Relaxed crystal structures

K4CdSb2 (R-3m), relaxed in r2SCAN+rVV10:
{"group": "R-3m", "cell": {"a": 6.002, "c": 29.547}, "sites": [["K", "6c", 0, 0, 0.208], ["K", "6c", 0, 0, 0.3878], ["Cd", "3a", 0, 0, 0], ["Sb", "6c", 0, 0, 0.0897]]}

Li4HgP2 (R-3m), relaxed in r2SCAN+rVV10:
{"group": "R-3m", "cell": {"a": 4.34, "c": 24.172}, "sites": [["Li", "6c", 0, 0, 0.2048], ["Li", "6c", 0, 0, 0.4182], ["Hg", "3a", 0, 0, 0], ["P", "6c", 0, 0, 0.0987]]}

Li4HgP2 (Immm), relaxed in r2SCAN+rVV10:
{"group": "Immm", "cell": {"a": 4.335, "b": 7.582, "c": 9.011}, "sites": [["Li", "8l", 0, 0.331, 0.2149], ["Hg", "2a", 0, 0, 0], ["P", "4i", 0, 0, 0.2678]]}

Li4CdP2 (R-3m), relaxed in r2SCAN+rVV10:
{"group": "R-3m", "cell": {"a": 4.346, "c": 24.241}, "sites": [["Li", "6c", 0, 0, 0.2044], ["Li", "6c", 0, 0, 0.4208], ["Cd", "3a", 0, 0, 0], ["P", "6c", 0, 0, 0.0988]]}
